Relaxed surfaces of Ti3Sn2O8 (Pbam)

Miller indices refer to the conventional cell with roughly a = 18.9 Å, b = 8.3 Å, c = 5.9 Å. A slab's termination, or an adsorbate's site, needn't be the most stable one. Unless it was free, the lattice is the bulk crystal's, which may come from another functional.

A (110) slab (64 O, 16 Sn and 24 Ti atoms), relaxed in r2SCAN:
104
Lattice="5.9026 0 0 0 19.9044 0 0 0 31.839" pbc="T T F"
Sn 2.951 1.915 7.965
O 1.485 3.117 8.836
O 4.418 3.117 8.836
Sn 0 4.57 8.85
O 2.951 12.655 9.563
O 0 12.93 9.59
O 2.951 1.26 10.058
O 0 1.244 10.248
Ti 1.473 12.523 10.62
Ti 4.43 12.523 10.62
Sn 0 15.485 10.649
Ti 1.495 2.456 10.717
Ti 4.407 2.456 10.717
O 1.488 10.499 10.711
O 4.415 10.499 10.711
Sn 2.951 5.884 10.917
O 0 3.763 11.015
O 2.951 3.569 11.26
O 1.511 14.277 11.436
O 4.392 14.277 11.436
O 1.503 18.856 11.411
O 4.399 18.856 11.411
Ti 0 0.033 11.779
O 2.951 8.116 11.776
O 0 8.197 11.85
Ti 2.951 10.276 11.927
Ti 2.951 0.095 12.006
Ti 0 10.281 11.975
O 0 12.07 12.07
O 2.951 12.123 12.124
O 1.508 1.378 12.278
O 4.394 1.378 12.278
O 1.494 5.972 12.4
O 4.408 5.972 12.4
O 0 16.592 12.648
O 2.951 16.686 12.6
Ti 1.464 7.85 13.033
Ti 4.439 7.85 13.033
Sn 2.951 14.323 12.957
Sn 0 4.722 13.104
O 1.499 9.768 13.194
O 4.404 9.768 13.194
Ti 1.464 17.702 13.194
Ti 4.439 17.702 13.194
O 0 19.039 13.476
O 2.951 19.068 13.589
O 0 7.42 14.317
O 2.951 7.551 14.328
O 1.48 17.161 14.982
O 4.423 17.161 14.982
Sn 2.951 5.862 15.588
Sn 0 15.711 15.557
Sn 0 8.233 16.282
Sn 2.951 18.082 16.251
O 1.48 6.783 16.857
O 4.423 6.783 16.857
O 2.951 16.394 17.511
O 0 16.525 17.522
O 2.951 4.877 18.25
O 0 4.905 18.363
Ti 1.464 6.243 18.645
Ti 4.439 6.243 18.645
O 1.499 14.177 18.645
O 4.404 14.177 18.645
Sn 0 19.223 18.735
Ti 1.464 16.095 18.806
Ti 4.439 16.095 18.806
Sn 2.951 9.621 18.882
O 2.951 7.259 19.239
O 0 7.353 19.191
O 1.494 17.973 19.439
O 4.408 17.973 19.439
O 1.508 2.662 19.561
O 4.394 2.662 19.561
O 2.951 11.822 19.715
Ti 2.951 3.946 19.833
O 0 11.874 19.769
Ti 0 13.664 19.864
Ti 2.951 13.669 19.912
O 0 15.747 19.989
Ti 0 4.007 20.06
O 2.951 15.829 20.063
O 1.503 5.089 20.428
O 4.399 5.089 20.428
O 1.511 9.667 20.403
O 4.392 9.667 20.403
O 2.951 0.471 20.579
O 0 0.277 20.824
Sn 2.951 18.061 20.922
Ti 1.495 1.584 21.122
Ti 4.407 1.584 21.122
O 1.488 13.446 21.128
O 4.415 13.446 21.128
Sn 0 8.46 21.19
Ti 1.473 11.422 21.219
Ti 4.43 11.422 21.219
O 0 2.796 21.591
O 2.951 2.78 21.781
O 0 11.014 22.249
O 2.951 11.29 22.276
O 1.485 0.923 23.003
O 4.418 0.923 23.003
Sn 0 19.375 22.989
Sn 2.951 2.125 23.874
